Relaxed surfaces of HgLiIn3Bi4 (P-43m)

Miller indices refer to the conventional cell with roughly a = 6.7 Å. A slab's termination, or an adsorbate's site, needn't be the most stable one. Unless it was free, the lattice is the bulk crystal's, which may come from another functional.

A (110) slab (12 Bi, 3 Hg, 9 In and 3 Li atoms), relaxed in r2SCAN+rVV10 with the first 9 atoms held:
27
Lattice="6.7538 0 0 0 9.5513 0 0 0 26.44" pbc="T T F"
In 3.377 2.388 12.047
Bi 1.66 4.776 12.006
In 3.377 7.163 12.047
Bi 1.66 0 12.087
Hg 0 0 14.434
Bi 5.094 2.347 14.434
In 0 4.776 14.434
Li 3.377 4.776 14.434
Bi 5.094 7.204 14.434
Bi 1.72 4.776 6.736
Bi 1.616 0 7.168
In 3.068 2.477 7.883
In 3.068 7.075 7.883
Hg 0.535 4.776 9.316
In 0.004 0 9.641
Li 3.532 0 9.639
Bi 5.266 2.561 9.786
Bi 5.266 6.991 9.786
Bi 1.875 0 16.614
In 3.498 2.453 16.914
Bi 1.671 4.776 16.886
In 3.498 7.098 16.914
In 6.422 0 18.457
Hg 6.115 4.776 18.643
Li 3.207 0 19.165
Bi 4.956 2.297 19.466
Bi 4.956 7.255 19.466

A (100) slab (16 Bi, 4 Hg, 12 In and 4 Li atoms), relaxed in r2SCAN+rVV10 with the first 18 atoms held:
36
Lattice="6.7538 0 0 0 13.5076 0 0 0 26.3081" pbc="T T F"
In 3.377 0 10.607
In 0 3.377 10.607
Li 3.377 3.377 10.607
In 3.377 6.754 10.607
In 0 10.131 10.607
Li 3.377 10.131 10.607
Bi 1.66 1.66 12.324
Bi 5.094 5.094 12.324
Bi 1.66 8.413 12.324
Bi 5.094 11.848 12.324
Hg 0 0 13.984
In 3.377 3.377 13.984
Hg 0 6.754 13.984
In 3.377 10.131 13.984
Bi 5.094 1.66 15.643
Bi 1.66 5.094 15.643
Bi 5.094 8.413 15.643
Bi 1.66 11.848 15.643
In 5.117 5.115 8.029
In 5.121 11.872 8.062
Bi 4.827 1.828 8.626
Bi 1.834 4.82 8.625
Bi 4.786 8.58 8.614
Bi 1.823 11.542 8.614
Hg 0.513 0.488 9.238
Hg 0.481 7.256 9.213
Li 5.191 5.077 15.858
Li 1.575 8.437 15.869
In 3.386 13.502 17.428
In 0.12 3.245 17.456
In 3.38 6.753 17.528
In 6.636 10.267 17.457
Bi 5.694 5.596 18.983
Bi 1.054 7.901 18.975
Bi 1.147 1.048 19.103
Bi 5.61 12.45 19.117

A (210) slab (16 Bi, 4 Hg, 12 In and 4 Li atoms), relaxed in r2SCAN+rVV10 with the first 13 atoms held:
36
Lattice="6.7538 0 0 0 15.102 0 0 0 27.3096" pbc="T T F"
Hg 0 3.02 11.761
In 3.377 10.571 11.761
Bi 5.094 5.247 12.503
Bi 1.66 12.824 12.554
In 3.377 0 13.271
In 0 7.551 13.271
Li 3.377 7.551 13.271
Bi 1.66 2.278 13.987
Bi 5.094 9.855 14.039
In 3.377 4.531 14.781
Hg 0 12.082 14.781
Bi 5.094 14.308 15.523
Bi 1.66 6.783 15.575
Bi 1.419 14.582 7.808
In 3.017 12.241 7.961
Hg 1.35 10.096 8.471
Bi 1.336 3.795 9.249
In 2.932 1.426 9.413
Bi 5.185 11.048 9.422
In 0.015 13.445 10.179
Li 3.559 13.555 10.495
In 2.89 5.702 10.694
Bi 1.572 8.31 10.886
Bi 5.187 0.716 11.057
In 6.68 1.575 16.316
Li 3.07 1.32 16.376
In 3.557 8.89 16.355
Bi 2.103 11.401 16.677
Bi 4.778 3.643 17.236
Hg 6.097 6.155 17.273
In 3.4 13.78 17.885
In 6.603 10.874 18.335
Bi 1.119 0.361 18.805
Bi 5.094 8.408 18.796
Li 3.668 10.906 19.055
Bi 5.777 13.351 19.674

A (211) slab (16 Bi, 4 Hg, 12 In and 4 Li atoms), relaxed in r2SCAN+rVV10 with the first 13 atoms held:
36
Lattice="9.5513 0 0 0 11.6979 0 0 0 25.5361" pbc="T T F"
In 2.388 7.799 11.413
In 7.163 7.799 11.413
Bi 2.429 10.74 11.437
Bi 7.123 10.74 11.437
Bi 0 2.941 12.744
In 0 0 12.792
Hg 4.776 0 12.792
Bi 4.776 2.874 12.792
Li 4.776 5.849 12.792
In 2.388 3.899 14.17
In 7.163 3.899 14.17
Bi 2.347 6.84 14.194
Bi 7.204 6.84 14.194
Bi 4.776 10.998 7.012
Bi 0 9.607 7.608
Hg 4.776 8.501 8.1
Bi 2.43 2.702 8.293
Bi 7.121 2.702 8.293
In 2.187 11.462 8.539
In 7.365 11.462 8.539
Bi 0 7.123 9.618
Hg 0 3.047 9.72
Li 4.776 0.556 9.827
In 4.776 3.53 9.899
Bi 4.776 6.533 10.06
Li 0 9.83 10.441
In 4.776 8.097 14.962
Li 0 1.949 15.423
Bi 0 10.266 15.477
Bi 4.776 10.859 15.653
Hg 0 6.706 16.151
In 2.198 0.266 16.335
In 7.354 0.266 16.335
Bi 2.658 3.039 17.038
Bi 6.893 3.039 17.038
In 0 4.197 17.337
